Relaxed crystal structures

CsYH4 (P4/mbm), relaxed in r2SCAN:
{"group": "P4/mbm", "cell": {"a": 5.859, "c": 7.227}, "sites": [["Y", "2a", 0, 0, 0], ["Cs", "2c", 0, 0.5, 0.5], ["H", "4g", 0.1879, 0.6879, 0], ["H", "4e", 0, 0, 0.2967]]}

CsYH4 (P4/nbm), relaxed in r2SCAN:
{"group": "P4/nbm", "origin": 2, "cell": {"a": 5.382, "c": 7.035}, "sites": [["Cs", "2c", 0.75, 0.25, 0], ["Y", "2b", 0.25, 0.25, 0.5], ["H", "8m", 0.0365, 0.9635, 0.3312]]}

LiYH4 (P2/c), relaxed in r2SCAN:
{"group": "P2/c", "cell": {"a": 4.869, "b": 5.163, "c": 5.166, "beta": 91.75}, "sites": [["Y", "2e", 0, 0.7512, 0.25], ["Li", "2f", 0.5, 0.2632, 0.25], ["H", "4g", 0.2369, 0.4427, 0.4494], ["H", "4g", 0.2326, 0.0631, 0.0695]]}

YCuH4 (P4/nbm), relaxed in r2SCAN:
{"group": "P4/nbm", "origin": 2, "cell": {"a": 5.235, "c": 4.28}, "sites": [["Cu", "2c", 0.75, 0.25, 0], ["Y", "2b", 0.25, 0.25, 0.5], ["H", "8m", 0.0816, 0.9184, 0.2546]]}

LiYH4 (P-42c), relaxed in r2SCAN:
{"group": "P-42c", "cell": {"a": 5.007, "c": 10.49}, "sites": [["Y", "2e", 0, 0, 0], ["Y", "2b", 0.5, 0, 0.25], ["Li", "2f", 0.5, 0.5, 0], ["Li", "2d", 0, 0.5, 0.25], ["H", "8n", 0.3311, 0.2181, 0.0884], ["H", "8n", 0.1839, 0.7713, 0.1584]]}

LiYH4 (Pban), relaxed in r2SCAN:
{"group": "Pban", "origin": 1, "cell": {"a": 4.901, "b": 15.735, "c": 5.088}, "sites": [["Y", "2a", 0, 0, 0], ["Y", "4j", 0, 0.1654, 0.5], ["Li", "2c", 0.5, 0, 0.5], ["Li", "4i", 0, 0.3337, 0], ["H", "8m", 0.2152, 0.8911, 0.8334], ["H", "8m", 0.7663, 0.9399, 0.6874], ["H", "8m", 0.6558, 0.7767, 0.7082]]}

LiYH4 (Pban), relaxed in HSEsol:
{"group": "Pban", "origin": 1, "cell": {"a": 4.838, "b": 15.627, "c": 5.042}, "sites": [["Y", "2a", 0, 0, 0], ["Y", "4j", 0, 0.1652, 0.5], ["Li", "2c", 0.5, 0, 0.5], ["Li", "4i", 0, 0.3331, 0], ["H", "8m", 0.2147, 0.8909, 0.8352], ["H", "8m", 0.7652, 0.9397, 0.6874], ["H", "8m", 0.6533, 0.7768, 0.7071]]}

KYH4 (R-3m), relaxed in r2SCAN:
{"group": "R-3m", "cell": {"a": 3.885, "c": 21.637}, "sites": [["Y", "3a", 0, 0, 0], ["K", "3b", 0, 0, 0.5], ["H", "6c", 0, 0, 0.0997], ["H", "6c", 0, 0, 0.3439]]}

LiYH4 (P21/m), relaxed in r2SCAN:
{"group": "P2_1/m", "cell": {"a": 5.022, "b": 3.673, "c": 6.232, "beta": 109.94}, "sites": [["Li", "2e", 0.0541, 0.25, 0.1526], ["Y", "2e", 0.3355, 0.25, 0.7044], ["H", "2e", 0.4217, 0.25, 0.3615], ["H", "2e", 0.6374, 0.25, 0.0675], ["H", "2e", 0.9236, 0.25, 0.4063], ["H", "2e", 0.9937, 0.25, 0.8398]]}
